Relaxed surfaces of Th7Zr3O20 (P-1)

Miller indices refer to the conventional cell with roughly a = 7.8 Å, b = 7.9 Å, c = 16.1 Å, alpha = 77.7°, beta = 78.6°, gamma = 61.3°. A slab's termination, or an adsorbate's site, needn't be the most stable one. Unless it was free, the lattice is the bulk crystal's, which may come from another functional.

A (001) slab (40 O, 14 Th and 6 Zr atoms), relaxed in r2SCAN:
60
Lattice="7.7878 0 0 3.8411 6.8727 0 0 0 29.7847" pbc="T T F"
O 6.628 0.486 7.895
O 4.594 4.078 7.92
O 2.587 0.49 7.955
O 8.452 3.977 7.98
Th 4.579 1.657 8.661
Th 6.516 5.103 8.675
Th 10.407 5.131 8.725
Th 8.49 1.68 8.772
O 2.726 2.827 9.424
O 6.457 2.693 9.495
O 8.493 6.351 9.496
O 4.459 6.317 9.833
O 6.639 4.957 10.891
O 8.649 2.068 11.104
O 10.221 4.878 11.121
O 4.372 1.72 11.15
Zr 2.686 2.879 11.655
Th 6.509 2.842 11.854
Zr 4.409 6.144 11.913
Th 8.341 6.225 11.884
O 6.684 0.465 12.389
O 4.549 4.178 12.484
O 2.299 0.071 12.568
O 8.12 4.133 13.044
O 2.738 2.559 13.671
O 6.174 2.57 14.246
O 8.482 6.752 14.18
O 4.123 6.241 14.291
Zr 6.462 0.572 14.744
Th 2.446 0.541 14.876
Th 4.244 3.898 14.909
Zr 8.017 3.867 15.041
O 8.305 1.868 15.539
O 6.409 5.07 15.494
O 9.838 4.56 15.605
O 3.952 1.88 16.114
O 6.358 0.306 16.741
O 4.391 4.367 17.217
O 2.142 0.261 17.301
O 7.794 3.974 17.396
Th 7.97 1.597 17.931
Th 9.979 5.087 17.901
Zr 6.123 5.168 17.872
Zr 4.005 1.56 18.13
O 2.319 2.719 18.634
O 5.829 2.371 18.681
O 8.099 6.434 18.663
O 3.893 6.354 18.893
O 6.073 4.995 19.952
O 8.022 1.746 20.289
O 9.826 4.961 20.289
O 3.965 1.612 20.361
Th 5.989 2.759 21.013
Th 2.111 2.781 21.124
Th 4.016 6.209 21.11
Th 7.913 6.181 21.06
O 6.026 0.462 21.805
O 4.104 3.949 21.829
O 2.097 0.361 21.865
O 7.851 3.953 21.89

A (010) slab (80 O, 28 Th and 12 Zr atoms), relaxed in r2SCAN with the first 57 atoms held:
120
Lattice="7.7878 0 0 -3.3453 15.8484 0 0 0 30.5794" pbc="T T F"
Zr 4.906 1.452 12.076
Th 1.05 1.456 12.164
O 3.127 11.827 12.306
O -0.437 12.366 12.433
O -2.156 14.966 12.365
O 4.949 3.518 12.544
O 1.199 3.841 12.613
O 6.627 0.679 12.796
Th 3.432 14.178 12.921
Zr -0.338 14.302 12.975
O 3.237 0.815 13.196
O 4.98 8.551 13.205
O 1.215 8.614 13.348
Zr 5.011 10.835 13.488
Th 1.173 10.999 13.544
O -0.879 5.266 13.829
O 3.163 5.329 13.867
O 4.959 12.779 14.067
O 1.507 13.326 14.149
Th -0.815 7.747 14.242
O -0.967 10.155 14.192
Th 3.118 7.656 14.256
O 0.902 1.817 14.615
O 3.329 10.182 14.555
Th 1.113 4.343 14.914
Th 5.046 4.251 14.927
O 5.198 1.843 14.977
O -0.621 14.521 15.021
O 3.715 15.068 15.102
O 1.068 6.669 15.302
O 5.111 6.733 15.34
Th 3.059 1 15.625
Zr 7.008 1.164 15.681
O 3.016 3.385 15.821
O 7.039 3.448 15.964
O 0.994 11.184 15.973
Zr 1.224 13.545 16.195
Th -2.546 13.669 16.248
O 5.392 11.319 16.374
O 3.032 8.158 16.557
O -0.717 8.48 16.625
O 1.323 15.481 16.737
O 3.042 12.881 16.805
O 1.104 0.172 16.864
Th 3.181 10.543 17.006
Zr -0.675 10.547 17.093
O 4.978 4.727 17.296
O -0.385 12.926 17.321
O 1.146 4.788 17.391
O 6.77 1.42 17.732
Th 1.128 7.229 17.66
Th 5.014 7.203 17.657
O 3.18 1.629 17.855
O 4.892 9.407 18.12
O 1.303 9.616 18.242
Th 3.058 3.833 18.318
Th 6.944 3.807 18.315
O 5.079 2.636 8.131
O 1.486 2.411 8.206
O 3.452 0.008 8.264
O 3.632 15.224 8.297
Th 7.155 1.736 8.718
Zr 3.36 1.884 8.806
O 4.908 12.135 9.303
O 1.599 12.195 9.4
Th 1.446 14.565 9.449
Zr -2.742 14.365 9.498
O -0.797 9.069 9.817
O -0.764 13.731 9.864
O 3.224 9.36 10.004
O 0.81 0.446 10.1
O 5.206 0.93 10.155
Th -0.698 11.448 10.218
Zr 3.258 11.414 10.309
O 1.153 5.775 10.57
O 3.495 13.855 10.63
O 5.061 5.78 10.656
O -0.536 2.753 10.765
O 3.043 2.465 10.855
Th 1.169 8.178 10.869
Th 5.088 8.197 10.887
O 1.039 10.388 11.323
Th 3.093 4.818 11.525
Th -0.77 4.87 11.518
O 5.295 10.549 11.474
O 3.073 7.216 11.839
O 1.242 14.863 11.84
O -0.741 7.284 11.918
O -0.866 6.29 18.575
O 3.094 6.326 18.644
O -2.587 13.926 18.556
Th 4.927 0.439 18.929
Zr 0.977 0.477 18.882
O -0.896 10.909 19.08
O 3.404 11.429 19.172
O 1.68 13.999 19.322
O 1.01 2.507 19.447
O 5.033 2.72 19.576
Zr 3.688 13.374 19.707
O -0.674 15.539 19.739
Th -0.486 13.138 19.755
O 3.775 15.612 19.889
O 1.067 7.576 19.979
O 5 7.691 20.1
Zr 1.009 9.878 20.309
Th 4.978 10.081 20.309
O -0.799 4.48 20.525
O 2.976 4.466 20.526
O -2.631 12.512 20.844
O 0.871 11.761 20.88
Th -0.838 6.748 21.021
Th 3.014 6.762 20.999
O 2.865 9.247 21.078
O -0.721 9.157 21.202
Th 1.089 3.512 21.801
Th 4.989 3.557 21.835
O 1.102 5.821 22.082
O 4.968 5.826 22.059
O 3.042 2.85 22.646
O 6.934 2.901 22.685

A (112) slab (80 O, 28 Th and 12 Zr atoms), relaxed in r2SCAN:
120
Lattice="7.9253 0 0 0.09 18.3441 0 0 0 27.7575" pbc="T T F"
O 6.944 5.466 7.772
O 3.263 5.623 8.143
Th 1.213 4.088 8.468
Th 5.175 4.21 8.561
O 1.372 8.392 8.62
O 3.167 2.914 8.744
O 4.896 8.379 8.717
O 7.196 2.919 8.858
O 3.39 11.544 8.986
Th 7.088 7.317 9.129
O 7.77 12.252 9.071
Zr 3.081 7.393 9.169
O 0.952 5.867 9.633
Th 1.255 10.598 9.637
O 1.241 14.791 9.701
O 5.568 14.758 9.659
Zr 4.932 10.286 9.856
O 6.998 9.566 10.024
O 7.29 18.221 10.006
O 5.446 5.868 10.062
Th 3.449 13.612 10.149
O 3.349 18.228 10.068
Zr 7.372 13.823 10.211
O 3.222 9.373 10.384
Th 1.357 16.972 10.647
Th 5.381 16.987 10.646
O 5.147 3.293 10.673
O 1.284 3.357 10.655
O 5.297 12.167 10.678
Th 3.22 1.963 11.03
Th 7.188 2.01 11.045
O 2.933 6.844 11.078
O 1.657 12.323 11.137
O 3.378 15.762 11.178
O 7.343 15.865 11.334
O 7.484 7.218 11.444
O 1.189 0.768 11.753
O 5.283 0.765 11.787
Th 1.209 5.486 11.939
O 1.117 9.798 11.945
Zr 5.201 5.179 12.028
O 5.305 9.824 11.992
O 7.273 13.362 12.238
O 7.084 4.319 12.289
Zr 7.216 9.001 12.305
O 3.363 4.327 12.422
O 3.625 13.427 12.405
Th 3.199 8.668 12.602
O 4.944 7.022 12.884
Th 5.371 12.071 13.018
O 1.424 16.573 13.016
O 5.319 16.568 12.974
Zr 1.37 12.005 13.126
O 3.181 1.625 13.432
O 1.605 7.217 13.506
O 3.16 10.979 13.519
O 7.228 1.861 13.639
O 7.48 11.057 13.56
Th 3.394 15.335 13.61
Th 7.348 15.31 13.607
Th 5.217 0.367 14.148
O 1.383 13.841 14.118
Th 1.263 0.393 14.151
O 1.131 4.645 14.197
O 5.452 4.723 14.238
O 7.006 8.485 14.252
O 5.43 14.077 14.326
Zr 7.241 3.697 14.631
Th 3.24 3.631 14.739
O 7.277 17.473 14.742
O 3.382 17.478 14.784
O 3.667 8.68 14.874
Th 5.412 7.034 15.156
O 5.249 11.375 15.335
O 4.986 2.275 15.353
O 1.338 2.34 15.52
Zr 1.395 6.701 15.453
O 1.527 11.383 15.468
Zr 3.411 10.523 15.729
O 3.307 5.878 15.765
O 7.494 5.904 15.813
Th 7.402 10.216 15.818
O 3.329 14.937 15.971
O 7.423 14.934 16.005
O 1.127 8.484 16.314
O 1.358 18.181 16.423
O 6.955 3.379 16.621
O 5.324 18.284 16.58
O 5.678 8.858 16.68
Th 1.423 13.693 16.713
Th 5.391 13.74 16.727
O 3.315 3.536 17.08
O 7.328 12.345 17.103
O 3.464 12.41 17.084
Th 3.321 17.059 17.112
Th 7.344 17.074 17.11
O 5.39 6.329 17.373
Zr 1.24 1.879 17.547
Th 5.162 2.091 17.609
O 1.613 6.136 17.734
O 3.165 9.834 17.696
O 5.353 15.818 17.69
O 1.412 15.826 17.751
Zr 3.68 5.416 17.901
O 3.044 0.945 18.098
O 7.37 0.911 18.056
Th 7.356 5.104 18.12
O 7.659 9.835 18.124
Zr 5.53 8.309 18.588
Th 1.523 8.385 18.628
O 0.842 3.45 18.687
O 5.221 4.158 18.772
O 1.415 12.783 18.9
O 3.715 7.323 19.041
O 5.444 12.788 19.013
O 7.239 7.31 19.137
Th 3.437 11.492 19.196
Th 7.398 11.614 19.29
O 5.348 10.079 19.614
O 1.667 10.236 19.985
